Relaxed structures: amorphous SiO2/HfO2 with an oxide layer of 50% P and 50% Sr

Each slab has the added oxide between SiO2 below and HfO2 above. Learned potentials melted, quenched and relaxed it. DFT then relaxed only its middle, for up to 12 steps.

A slab (Hf24O110P4Si24Sr4), relaxed in r2SCAN:
166
Lattice="10.5 0 0 0 10.5 0 0 0 30" pbc="T T F"
O 0.84 8.941 5.336
O 9.098 7.178 5.578
O 3.725 9.862 5.599
O 5.346 7.885 5.655
O 8.989 4.465 5.84
O 6.382 10.398 5.79
O 1.665 0.791 5.902
O 8.192 1.866 5.995
O 4.191 5.452 6.031
Si 2.143 9.735 6.04
O 2.261 3.598 6.067
O 6.791 5.821 6.056
Si 9.937 8.491 6.115
Si 5.168 9.394 6.223
O 8.937 9.77 6.204
Si 8.383 5.905 6.325
Si 7.77 0.373 6.503
Si 5.375 6.476 6.453
Si 1.586 2.216 6.665
Si 9.028 3.075 6.692
O 0.037 2.566 6.871
Si 2.922 4.879 6.859
O 1.899 6.135 7.098
O 2.336 8.826 7.401
O 10.449 7.977 7.569
O 8.534 5.994 7.95
Si 1.474 7.513 7.878
O 5.347 9.317 7.851
O 7.542 0.557 8.099
O 2.355 1.893 8.051
O 5.153 6.781 8.05
O 8.458 3.424 8.19
O 3.437 4.273 8.29
Si 5.214 8.133 8.966
Si 2.932 2.97 9.105
Si 8.52 4.809 9.06
O 1.469 6.76 9.376
O 9.684 0.373 9.598
Si 8.032 0.469 9.691
O 10.011 4.924 9.702
O 3.793 8.404 9.742
O 4.093 2.388 10.042
O 1.849 3.888 10.004
O 6.342 7.75 9.992
Si 1.016 5.317 10.073
O 7.482 4.982 10.224
O 1.384 9.516 10.374
O 7.673 1.835 10.578
O 7.433 9.743 10.566
Si 0.248 0.134 10.794
Si 2.917 9.223 10.805
O 3.665 0.1 11.155
O 1.064 1.45 11.269
Si 4.141 1.591 11.445
Si 6.871 8.325 11.448
O 1.066 5.69 11.666
Si 7.652 5.247 11.826
O 5.589 1.575 12.141
Si 7.114 2.242 12.069
O 7.101 6.732 12.057
O 9.865 10.215 12.073
O 2.9 8.363 12.23
O 5.368 8.68 12.176
O 6.935 3.86 12.347
O 3.169 2.314 12.532
O 9.134 5.226 12.525
O 10.026 7.717 12.469
Si 1.611 1.751 12.812
Si 10.437 6.173 12.785
O 7.688 8.932 12.844
P 4.253 8.001 13.035
Si 9.289 9.05 13.037
O 4.274 6.52 13.189
O 7.809 1.561 13.336
Sr 2.583 4.723 13.393
O 0.872 2.97 13.529
O 1.54 0.45 13.725
O 0.768 6.163 14.145
Sr 6.267 10.355 14.209
O 4.209 8.814 14.315
O 9.622 9.428 14.544
Sr 9.788 1.408 14.62
Sr 1.522 8.704 14.559
O 7.707 0.801 16.387
O 2.678 7.982 16.637
O 2.43 0.903 16.832
O 0.335 2.332 17.342
O 4.825 6.721 17.305
P 3.989 8.015 17.295
O 4.851 9.297 17.263
O 0.168 10.29 17.392
P 1.136 1.018 17.49
P 7.353 1.341 17.714
O 6.262 2.409 17.712
O 8.562 1.786 18.638
O 6.829 0.293 18.797
O 3.853 4.506 19.012
O 3.742 8.078 18.958
O 1.11 4.609 19.148
O 9.133 4.614 19.067
O 1.148 7.875 19.145
O 9.15 7.926 19.063
O 1.206 1.004 19.15
O 4.188 1.077 19.229
O 6.378 4.631 19.185
Hf 5.061 2.958 19.323
Hf 10.344 2.991 19.304
Hf 5.129 6.223 19.322
O 6.306 7.977 19.279
Hf 10.465 9.486 19.268
Hf 5.102 9.717 19.333
Hf 10.321 6.255 19.535
Hf 7.786 1.055 20.64
Hf 2.516 4.533 20.611
Hf 7.77 4.545 20.627
Hf 7.743 8.043 20.613
O 8.961 9.937 20.57
Hf 2.667 1.055 20.677
Hf 2.495 8.009 20.664
O 3.666 6.303 20.792
O 6.372 2.676 20.921
O 3.659 2.834 20.92
O 8.962 2.752 20.876
O 3.662 9.72 20.852
O 1.139 2.776 21.004
O 8.912 6.282 20.964
O 1.126 9.717 21.02
O 1.123 6.271 21.126
O 6.409 6.264 21.103
O 6.41 9.854 21.083
O 2.276 1.02 22.746
O 7.525 1.031 22.737
O 2.278 4.526 22.744
O 7.528 4.517 22.737
O 2.275 8.022 22.745
O 7.523 8.019 22.736
O 4.999 1.024 22.932
O 10.251 1.024 22.931
O 5.002 4.523 22.93
O 10.254 4.525 22.936
O 4.997 8.024 22.933
O 10.248 8.024 22.931
Hf 0.871 2.774 23.228
Hf 6.122 2.773 23.223
Hf 0.87 6.275 23.229
Hf 6.117 6.274 23.219
Hf 0.868 9.774 23.227
Hf 6.114 9.774 23.22
Hf 3.536 1.022 24.327
Hf 8.783 1.023 24.321
Hf 3.538 4.522 24.326
Hf 8.783 4.521 24.323
Hf 3.533 8.022 24.328
Hf 8.781 8.022 24.32
O 2.247 2.775 24.698
O 7.494 2.775 24.698
O 2.244 6.275 24.701
O 4.687 6.272 24.749
O 7.492 6.271 24.689
O 2.242 9.772 24.699
O 7.491 9.775 24.685
O 9.931 9.773 24.749
O 4.689 2.772 24.75
O 9.936 2.771 24.751
O 9.933 6.275 24.753
O 4.684 9.773 24.752

A slab (Hf24O110P4Si24Sr4), relaxed in r2SCAN:
166
Lattice="10.5 0 0 0 10.5 0 0 0 30" pbc="T T F"
O 9.739 0.756 5.286
O 1.187 9.284 5.416
O 9.006 8.667 5.614
O 8.738 3.546 5.713
O 8.251 6.157 5.698
Si 10.173 9.781 5.872
O 3.973 8.956 6.015
O 6.047 0.08 6.131
O 2.245 6.961 6.073
Si 9.345 2.083 6.197
O 5.645 2.652 6.223
O 3.972 4.904 6.222
O 6.487 8.022 6.284
Si 2.411 8.58 6.288
Si 8.047 7.609 6.411
Si 8.325 4.835 6.635
O 3.032 2.526 6.741
Si 5.438 9.182 6.691
Si 6.451 1.424 6.935
O 0.265 2.458 6.863
Si 4.377 3.445 6.854
Si 2.793 5.747 7.001
O 8.058 1.578 7.057
Si 1.647 2.975 7.495
O 1.712 4.614 7.473
O 6.914 4.845 7.481
O 10.213 9.863 7.493
O 9.506 5.06 7.747
O 2.159 9.079 7.824
O 8.411 7.379 8.02
O 3.34 6.514 8.314
O 5.422 9.258 8.334
O 4.755 3.789 8.415
O 0.404 7.352 8.417
Si 0.667 8.96 8.437
O 5.941 1.275 8.468
Si 9.608 6.411 8.646
O 1.731 2.239 8.925
Si 6.05 4.673 8.863
Si 5.763 10.438 9.361
O 7.14 3.947 9.843
O 5.213 5.724 9.824
Si 3.531 5.809 9.793
O 0.82 9.526 9.928
O 2.617 4.5 9.956
O 7.18 10.199 10.124
O 9.516 5.899 10.152
Si 2.013 2.93 10.442
O 4.625 0.046 10.511
O 9.592 0.642 10.775
O 0.513 3.637 10.932
Si 0.615 0.182 11.045
O 2.966 6.768 11.03
Si 8.097 0.439 11.217
O 1.599 1.422 11.179
O 3.534 2.833 11.337
Si 10.129 4.918 11.284
Si 7.405 3.515 11.362
O 7.59 1.934 11.533
O 8.678 4.37 12.013
O 7.427 7.488 12.127
Si 4.604 10.41 12.12
O 6.035 3.784 12.234
O 0.539 5.931 12.18
Si 4.678 2.836 12.417
Si 2.054 6.503 12.355
O 0.619 9.895 12.473
O 5.619 9.208 12.563
O 7.967 9.998 12.58
O 5.133 1.308 12.782
O 3.211 10.043 12.772
P 7.074 8.722 12.882
O 2.792 5.322 13.226
O 1.991 7.803 13.302
Si 1.852 9.42 13.393
O 4.13 3.383 13.875
Sr 7.368 5.849 14
P 3.702 4.849 14.39
O 7.15 8.432 14.378
O 4.921 5.69 14.549
O 1.652 9.966 14.888
O 9.873 5.973 15.155
O 2.856 4.481 15.592
O 10.202 8.402 15.994
Sr 4.025 2.175 16.088
P 10.102 6.91 16.323
Sr 0.545 3.911 16.36
Sr 7.327 9.645 16.388
O 8.664 3.542 16.614
O 6.112 3.558 16.59
Hf 0.582 10.215 16.575
O 5.519 0.569 16.932
O 9.309 0.468 17.018
O 1.75 1.322 17.004
O 0.868 6.449 17.119
O 8.838 6.808 17.25
P 7.372 3.453 17.372
O 7.347 2.162 18.318
O 0.806 9.743 18.539
O 3.797 2.222 18.614
O 7.419 4.54 18.567
Hf 5.401 0.846 18.839
O 0.176 4.556 18.819
O 3.37 4.943 18.766
O 7.209 10.099 18.858
O 3.717 10.154 18.87
Hf 8.919 0.887 19.044
Hf 2.141 1.055 19.041
O 0.198 1.796 19.104
Hf 1.759 5.987 19.103
Hf 8.965 5.952 19.116
O 10.487 7.093 19.7
O 5.37 7.856 19.931
O 2.314 7.703 20.026
O 7.916 7.201 20.063
Hf 3.817 3.691 20.233
O 5.566 2.384 20.296
Hf 0.476 8.879 20.347
Hf 7.01 8.833 20.421
Hf 3.841 8.904 20.421
O 8.753 2.298 20.534
O 2.104 2.491 20.517
Hf 0.18 3.353 20.456
Hf 7.098 3.6 20.475
O 9.164 9.957 20.606
O 5.498 4.838 20.909
O 8.973 4.816 20.865
O 1.835 4.971 20.876
O 1.978 10.221 20.864
O 5.464 10.264 20.889
O 0.212 3.749 22.517
O 3.737 3.749 22.519
O 7.225 3.747 22.523
O 0.227 8.999 22.515
O 3.747 9.001 22.512
O 7.237 8.998 22.517
O 0.228 1.027 22.708
O 3.733 1.028 22.706
O 7.231 1.028 22.715
O 0.229 6.274 22.715
O 3.735 6.276 22.716
O 7.231 6.277 22.721
Hf 1.98 5.168 23
Hf 5.483 5.163 23.008
Hf 8.977 5.162 23.006
Hf 1.981 10.418 22.992
Hf 5.483 10.414 22.996
Hf 8.979 10.413 22.998
Hf 0.224 2.5 24.1
Hf 3.729 2.499 24.101
Hf 7.227 2.5 24.108
Hf 0.233 7.752 24.101
Hf 3.738 7.754 24.1
Hf 7.236 7.754 24.107
O 1.978 1.359 24.518
O 5.475 1.353 24.523
O 8.98 1.354 24.526
O 1.972 3.799 24.467
O 5.477 3.796 24.485
O 8.971 3.797 24.483
O 1.984 6.612 24.524
O 5.482 6.608 24.532
O 8.986 6.606 24.529
O 8.984 9.049 24.478
O 1.988 9.052 24.464
O 5.488 9.05 24.476

A slab (Hf24O110P4Si24Sr4), relaxed in r2SCAN:
166
Lattice="10.5 0 0 0 10.5 0 0 0 30" pbc="T T F"
O 8.508 2.124 5.437
O 8 7.351 5.448
O 0.157 7.94 5.404
O 2.84 7.321 5.487
O 0.565 1.267 5.591
O 2.162 9.77 5.601
O 5.884 2.443 5.676
O 5.411 6.386 5.652
O 3.276 1.653 5.808
O 7.429 4.682 5.805
O 9.048 9.944 5.803
Si 1.643 8.293 5.984
Si 9.534 1 6.07
Si 7.337 3.072 6.11
Si 6.974 6.236 6.123
Si 9.2 8.319 6.054
Si 1.981 0.748 6.217
Si 3.934 6.487 6.346
Si 4.66 1.943 6.626
O 3.195 5.057 6.571
O 4.979 0.571 7.442
O 1.437 8.235 7.581
O 9.583 1.3 7.673
O 7.467 2.858 7.718
O 4.41 3.12 7.715
O 7.012 6.582 7.725
O 9.196 7.953 7.657
O 4.149 7.168 7.788
O 1.915 0.639 7.862
Si 3.121 4.091 7.859
O 1.792 3.168 7.991
O 7.395 0.229 8.288
Si 8.22 1.629 8.476
Si 5.835 0.018 8.695
Si 8.152 7.243 8.685
O 5.559 8.957 8.8
Si 1.863 1.843 8.954
O 9.076 5.909 9.079
Si 4.412 7.907 9.167
Si 1.42 8.514 9.198
O 3.134 4.874 9.296
O 3.287 1.901 9.75
O 3.007 8.577 9.684
O 0.715 7.228 9.867
O 8.359 2.085 9.98
O 0.782 9.743 10.033
O 5.58 0.66 10.125
O 0.738 1.709 10.07
O 7.832 7.911 10.146
Si 10.216 5.995 10.213
O 0.72 4.765 10.443
O 4.979 7.13 10.451
Si 2.31 4.803 10.711
Si 0.723 0.438 11.226
Si 3.214 2.075 11.359
O 2.894 6.081 11.539
Si 8.613 1.974 11.565
O 5.345 4.789 11.646
Si 4.548 6.109 11.645
O 9.358 6.251 11.573
Si 5.677 0.665 11.722
O 2.625 3.533 11.665
Si 8.352 7.488 11.656
O 9.767 0.891 11.85
O 2.278 0.851 11.85
O 7.191 1.161 12.148
O 4.657 1.911 12.11
O 9.178 8.73 12.301
O 8.64 3.304 12.369
Sr 3.006 8.739 12.416
O 5.326 9.867 12.549
O 0.846 9.794 12.59
O 7.195 7.305 12.771
Sr 6.492 3.513 13.15
O 4.677 6.959 13.094
P 10.426 8.807 13.362
O 0.752 7.579 13.512
Si 6.098 6.886 13.902
Sr 7.518 9.973 13.973
O 6.358 5.477 14.58
O 9.76 9.405 14.576
O 6.12 8.047 15.086
O 6.802 2.017 15.324
O 6.692 10.291 16.515
P 6.647 1.327 16.651
Sr 6.186 4.656 16.714
O 3.684 4.759 16.961
Hf 5.928 8.378 17.039
O 4.047 9.678 17.076
O 5.302 1.789 17.303
O 1.9 6.69 17.256
O 4.46 7.042 17.424
O 7.264 6.85 17.535
O 7.767 1.768 17.632
P 3.273 6.053 17.572
O 2.018 0.705 17.815
P 3.054 10.135 18.089
O 2.401 8.904 18.848
O 9.944 5.927 18.984
O 6.779 8.811 18.98
O 6.215 3.702 19.077
O 3.018 5.923 19.139
O 10.009 8.432 19.134
O 9.979 0.701 19.226
Hf 4.84 2.226 19.226
O 9.996 3.179 19.216
Hf 1.105 7.029 19.177
Hf 8.298 7.259 19.187
O 2.931 3.039 19.282
O 3.842 0.244 19.369
Hf 1.143 1.928 19.458
Hf 8.309 1.827 19.588
O 6.306 1.038 19.931
O 7.986 5.732 20.515
Hf 9.908 4.586 20.628
Hf 2.994 4.546 20.739
Hf 6.616 9.701 20.738
Hf 10.049 9.758 20.671
O 1.411 0.407 20.8
Hf 6.324 4.622 20.844
O 1.196 5.644 20.767
Hf 2.912 9.508 20.82
O 8.363 0.361 21.027
O 4.698 5.634 21.014
O 1.296 8.293 21.123
O 8.25 8.364 21.126
O 4.72 3.049 21.196
O 1.172 3.128 21.186
O 8.212 3.204 21.157
O 4.769 8.79 21.195
O 2.988 4.29 22.858
O 6.486 4.297 22.855
O 9.987 4.291 22.853
O 2.989 9.539 22.857
O 6.487 9.546 22.853
O 9.984 9.542 22.854
O 2.986 1.761 23.049
O 6.486 1.769 23.047
O 9.987 1.764 23.049
O 9.987 7.014 23.044
O 2.986 7.011 23.051
O 6.486 7.019 23.054
Hf 1.238 2.878 23.339
Hf 4.736 2.882 23.339
Hf 8.237 2.882 23.336
Hf 1.237 8.128 23.336
Hf 4.735 8.131 23.341
Hf 8.237 8.133 23.337
Hf 2.986 0.292 24.441
Hf 6.486 0.296 24.438
Hf 9.985 0.293 24.439
Hf 2.986 5.542 24.442
Hf 6.486 5.545 24.442
Hf 9.986 5.544 24.436
O 1.236 4.248 24.81
O 4.737 4.249 24.814
O 8.237 4.25 24.81
O 1.235 9.498 24.808
O 4.738 9.5 24.814
O 8.237 9.5 24.812
O 1.236 1.439 24.868
O 4.736 1.441 24.865
O 8.235 1.443 24.863
O 1.234 6.691 24.865
O 4.734 6.691 24.869
O 8.239 6.693 24.864

A slab (Hf24O110P4Si24Sr4), relaxed in r2SCAN:
166
Lattice="10.5 0 0 0 10.5 0 0 0 30" pbc="T T F"
O 2.934 7.616 5.196
O 2.021 5.082 5.349
O 2.283 10.496 5.564
O 10.009 3.853 5.715
O 4.697 5.555 5.754
Si 3.159 6.142 5.88
O 1.854 2.555 5.969
O 7.084 4.106 5.97
Si 1.091 3.98 6.148
Si 2.674 8.983 6.078
O 6.705 0.15 6.328
Si 2.622 1.268 6.548
O 4.266 1.364 6.535
O 9.384 10.019 6.524
Si 8.585 3.684 6.561
Si 6.032 5.204 6.644
O 4.204 9.258 6.655
Si 5.177 0.056 6.935
O 8.49 2.088 6.905
O 6.965 6.523 6.897
O 1.292 8.655 6.909
Si 8.154 0.487 7.056
O 9.471 7.399 7.128
Si 10.236 8.835 7.32
O 2.877 6.383 7.467
O 1.141 4.42 7.714
O 8.774 4.814 7.741
Si 8.352 6.4 7.76
O 2.164 1.002 8.107
O 5.543 4.683 8.118
Si 2.068 5.465 8.53
O 5.476 10.496 8.498
O 8.065 0.122 8.634
O 10.206 9.215 8.901
O 3.234 4.614 9.293
O 8.009 6.862 9.251
Si 4.808 4.837 9.549
Si 2.316 1.33 9.68
O 1.247 6.209 9.714
Si 9.076 10.004 9.723
Si 5.08 0.388 9.984
O 3.906 1.516 9.967
O 1.397 2.604 10.139
O 5.067 6.256 10.324
O 1.842 0.1 10.649
O 9.573 0.756 10.6
O 5.364 3.715 10.573
Si 8.409 7.29 10.749
O 6.408 0.846 10.791
O 8.585 8.91 10.795
O 4.516 9.593 10.775
O 9.612 6.345 11.235
Si 0.761 6.172 11.312
Si 1.069 3.003 11.689
O 7.165 7.146 11.737
Si 5.662 6.604 11.805
O 1.04 4.593 11.866
Si 9.593 0.967 12.192
Si 5.33 3.752 12.198
Si 1.837 0.308 12.263
O 10.087 2.53 12.338
O 1.275 7.226 12.348
Si 6.589 0.996 12.399
Si 4.465 9.328 12.372
O 2.011 1.919 12.524
O 4.766 7.755 12.519
O 6.288 2.544 12.711
O 5.874 5.231 12.655
O 8.142 0.735 12.849
O 0.295 10.495 12.827
O 3.895 3.687 12.887
O 3.005 9.897 12.938
O 5.562 10.377 13.062
Sr 0.314 8.165 14.412
O 3.864 6.039 14.698
Sr 9.747 3.815 14.817
O 4.697 1.978 14.914
Hf 3.724 3.933 14.866
O 8.166 8.802 14.991
O 4.512 8.598 15.085
O 7.43 3.576 15.218
O 1.993 3.397 15.539
Hf 4.291 0.147 15.604
P 3.665 7.34 15.586
O 2.241 7.783 15.639
O 0.183 5.938 15.723
O 2.367 0.419 15.769
O 6.601 0.162 15.867
Sr 6.524 6.151 16.227
P 7.617 9.512 16.195
Hf 6.306 2.514 16.286
O 10.133 2.031 16.367
O 4.979 4.048 16.47
Hf 1.527 1.856 16.815
O 4.323 6.933 16.897
O 8.727 5.414 17.077
P 10.063 6.251 17.066
O 8.743 10.197 17.062
O 9.807 7.747 17.225
O 7.088 8.508 17.273
O 4.591 1.035 17.377
O 7.48 2.454 17.93
Hf 9.196 1.469 18.119
O 0.214 5.727 18.386
O 0.749 0.798 18.491
O 2.354 2.894 18.454
Sr 3.932 5.059 18.52
O 2.346 7.136 18.677
O 6.481 5.482 18.798
Hf 8.716 8.697 18.831
O 3.061 9.637 18.862
O 9.899 3.199 18.951
Hf 3.842 1.535 19.138
Hf 8.581 4.811 19.132
O 4.734 7.721 19.336
P 3.284 8.207 19.269
O 9.078 0.023 19.615
O 8.425 6.818 19.558
O 4.927 3.085 19.737
O 0.092 8.419 19.942
Hf 0.998 3.203 20.25
O 7.088 8.892 20.247
Hf 0.998 6.567 20.285
Hf 6.379 6.865 20.252
Hf 0.611 10.422 20.383
O 2.317 4.88 20.482
O 2.263 1.47 20.594
O 4.674 0.654 20.661
O 10.181 4.966 20.771
O 2.791 8.025 20.759
O 7.706 4.21 20.851
O 10.29 1.607 21.13
Hf 5.935 3.432 21.433
O 5.122 5.459 21.489
Hf 6.026 10.09 21.588
O 6.911 1.654 21.788
O 7.508 6.67 21.994
O 5.473 8.121 22.197
O 1.946 9.929 22.196
O 1.581 3.285 22.321
O 1.8 6.545 22.336
O 9.956 9.904 22.319
Hf 3.157 1.293 22.458
Hf 8.763 1.15 22.61
O 4.205 3.111 22.61
Hf 3.1 4.906 22.635
Hf 8.796 4.973 22.576
O 9.842 6.763 22.573
Hf 3.388 8.329 22.644
O 9.451 3.069 22.815
O 4.384 10.253 22.882
Hf 8.459 8.272 22.981
O 7.456 10.066 22.979
O 6.887 4.485 23.355
Hf 6.013 6.349 23.434
O 4.018 6.496 23.696
Hf 0.764 10.002 23.909
Hf 0.588 3.117 24.015
Hf 0.702 6.655 24.034
O 1.976 1.334 24.121
O 9.972 1.152 24.303
O 1.969 4.76 24.344
O 2.057 8.381 24.274
O 9.992 4.943 24.356
O 7.289 7.476 24.386
O 10.03 8.413 24.459

A slab (Hf24O110P4Si24Sr4), relaxed in r2SCAN:
166
Lattice="10.5 0 0 0 10.5 0 0 0 30" pbc="T T F"
O 0.076 7.246 5.243
O 2.615 6.814 5.419
O 3.907 4.44 5.824
O 7.717 6.801 5.773
O 5.443 2.107 5.91
O 1.752 9.341 5.885
O 6.523 4.466 5.961
Si 1.427 7.761 5.995
O 3.986 0.092 6.07
O 5.176 6.732 6.062
Si 9.23 7.217 6.173
Si 3.738 6.014 6.252
O 6.92 10.473 6.255
Si 5.208 3.607 6.387
O 9.103 8.836 6.358
Si 6.545 5.991 6.529
Si 5.449 0.635 6.589
Si 2.524 10.424 6.817
O 1.488 1.186 7.043
Si 8.323 10.082 7.026
O 9.348 0.839 7.228
O 9.539 5.99 7.217
O 10.342 3.313 7.257
O 1.266 7.563 7.612
Si 0.108 1.765 7.737
O 3.376 6.123 7.837
O 5.057 3.62 8.003
Si 10.142 4.735 8.037
O 5.37 0.556 8.209
O 6.45 5.825 8.179
O 2.964 9.984 8.336
O 7.96 9.428 8.453
O 1.083 5.178 8.648
Si 2.001 6.512 8.608
Si 5.653 4.68 9.067
Si 4.172 0.146 9.214
O 9.166 4.515 9.319
O 0.223 1.733 9.354
O 3.613 1.468 9.943
O 6.597 3.781 10.043
Si 8.061 9.245 10.013
O 4.478 5.146 10.098
O 2.202 7.061 10.133
O 4.784 9.611 10.277
O 7.518 7.745 10.442
O 9.544 8.937 10.707
O 7.425 0.033 10.751
Si 9.522 4.719 10.896
Si 0.238 2.069 10.955
O 0.235 3.686 11.194
O 9.813 6.289 11.168
Si 8.883 7.584 11.401
Si 3.171 1.689 11.484
O 1.582 1.473 11.629
Si 6.88 3.677 11.64
Si 4.229 4.656 11.633
O 9.455 1.41 11.652
Si 2.518 7.174 11.72
O 3.514 3.226 11.831
O 8.288 4.395 11.88
Si 4.57 9.59 11.877
Si 7.98 0.894 12.026
O 3.497 8.403 12.105
O 6.949 2.148 12.15
O 3.97 0.539 12.337
O 3.348 5.856 12.279
O 5.679 4.522 12.378
O 1.293 7.396 12.73
O 5.834 9.077 12.725
O 8.3 7.818 12.881
O 7.954 10.414 13.326
Si 7.288 8.923 13.546
O 0.15 9.229 13.996
P 0.964 7.981 14.231
O 9.598 2.567 14.368
Sr 4.512 7.31 14.379
O 6.797 8.226 14.897
O 2.331 8.37 14.923
O 0.311 6.851 14.964
O 7.248 2.681 15.436
Sr 10.237 0.424 15.544
P 8.742 3.141 15.455
O 8.681 4.637 15.675
O 4.039 5.506 15.876
O 7.6 10.313 16.084
O 3.578 0.214 16.432
O 4.67 8.312 16.547
O 5.3 2.146 16.791
O 9.16 2.39 16.815
O 1.943 4.394 16.82
Sr 6.235 4.712 16.751
P 3.011 5.411 17.012
Sr 10.351 5.703 16.992
Hf 6.533 8.731 16.953
Hf 7.342 1.399 17.139
Hf 2.746 8.82 17.085
O 2.324 6.802 17.292
P 4.483 0.99 17.361
O 7.099 6.905 17.445
O 0.956 9.749 17.509
O 5.655 0.055 17.904
O 3.901 5.137 18.301
O 8.556 10.464 18.384
O 3.631 1.501 18.51
O 9.421 7.342 18.813
O 7.248 4.792 19.027
O 3.419 8.814 19.028
O 0.378 1.679 19.238
O 7.141 1.931 19.223
Hf 10.382 10.307 19.2
O 0.354 4.932 19.426
Hf 7.53 6.785 19.45
O 6.781 8.657 19.38
Hf 7.218 10.495 20.046
O 0.883 8.692 20.186
Hf 3.812 5.037 20.294
Hf 0.117 6.728 20.273
Hf 0.349 3.208 20.417
Hf 3.72 1.807 20.455
O 5.033 3.39 20.495
Hf 7.146 3.483 20.468
O 2.436 3.429 20.613
O 5.459 6.004 20.837
O 2.234 6.407 20.823
Hf 2.768 8.747 20.773
O 9.005 0.119 20.889
O 2.318 0.315 20.905
O 5.391 0.607 20.899
O 9.002 3.385 20.996
O 8.852 6.172 20.966
O 0.243 2.087 22.537
O 3.734 2.087 22.536
O 7.24 2.083 22.534
O 0.246 7.335 22.518
O 3.73 7.335 22.519
O 7.24 7.329 22.515
O 0.242 4.805 22.729
O 3.742 4.806 22.73
O 7.241 4.8 22.72
O 0.244 10.059 22.719
O 3.74 10.06 22.72
O 7.242 10.055 22.713
Hf 1.992 0.678 23.017
Hf 5.492 0.673 23.012
Hf 8.993 0.672 23.012
Hf 1.991 5.922 23.008
Hf 5.492 5.917 23.003
Hf 8.992 5.916 23.003
Hf 0.241 3.335 24.124
Hf 3.741 3.336 24.123
Hf 7.242 3.333 24.12
Hf 0.243 8.582 24.104
Hf 3.74 8.584 24.105
Hf 7.242 8.581 24.099
O 1.991 2.04 24.499
O 5.492 2.037 24.489
O 8.991 2.035 24.492
O 1.991 4.485 24.542
O 5.495 4.482 24.542
O 8.988 4.481 24.541
O 1.99 7.29 24.483
O 5.49 7.288 24.47
O 8.993 7.285 24.471
O 1.992 9.732 24.536
O 5.494 9.728 24.531
O 8.99 9.726 24.529
